Computed properties of KAgAu2Se2 (C2/m)

This crystal was modelled from CsAgAu2Se2 (C2/m; itself a constructed crystal) by replacing Cs by K.

Structure relaxed by r2SCAN in our DFT code. Also run on that structure: the hybrid HSE06 (our DFT code). Relaxed separately: PBEsol (our DFT code) and the machine-learned potential PET-OMat-S.

Computing times, on virtual CPUs of a shared Intel Xeon server
Method | k-points | One run
r2SCAN (our DFT code) | 5×5×5 | 91 s on 1 CPU
PBEsol (our DFT code) | 5×5×5 | 54 s on 1 CPU
r2SCAN+D3(BJ)-ATM (our DFT code) | 5×5×5 | 55 s on 1 CPU
HISS (our DFT code) | 3×3×3 | 95 s on 1 CPU
HSE06 (our DFT code) | 3×3×3 | 92 s on 1 CPU
PET-OMat-S | n/a | under 1 s on 1 CPU
One run is the wall time to compute the 6-atom cell from scratch, at fixed geometry with those k-points, plus any analysis of its bands, orbitals and charges, which differs between methods.

Property | r2SCAN | HSE06 | PBEsol | PET-OMat-S
Band gap (eV) | 1.47 | 1.90 | 0.92 | n/a
Formation energy (eV/atom) | −0.496 | n/a | −0.365 | −0.462
Volume per atom (Å³) | 28.83 | n/a | 27.32 | 30.99
Mean static permittivity | 11.2 | n/a | 12.0 | n/a
Bulk modulus (GPa) | n/a | n/a | 17 | 11
Harmonic-mean electron mass (m_e) | 0.342 | n/a | 0.301 | n/a
Harmonic-mean hole mass (m_e) | 0.47 | n/a | 0.41 | n/a
Mean electronic permittivity | 5.81 | n/a | 7.26 | n/a
Shear modulus (GPa) | n/a | n/a | 8 | 4

In r2SCAN the gap is indirect; the valence edge is mainly Se p and Au d. HLE16 in the program VASP disagrees on the harmonic-mean electron mass, giving 0.620 m_e.

At 0 K, r2SCAN finds no imaginary vibration at the zone centre.

The crystal is monoclinic (C2/m). Its primitive cell in fractional coordinates:
a, b, c = 5.839, 5.839, 5.61 Å; α, β, γ = 92.85°, 92.85°, 64.99°
Se 0.3242 0.3242 0.8186
Se 0.6758 0.6758 0.1814
Ag 0.5 0.5 0.5
K 0 0 0
Au 0 0.5 0.5
Au 0.5 0 0.5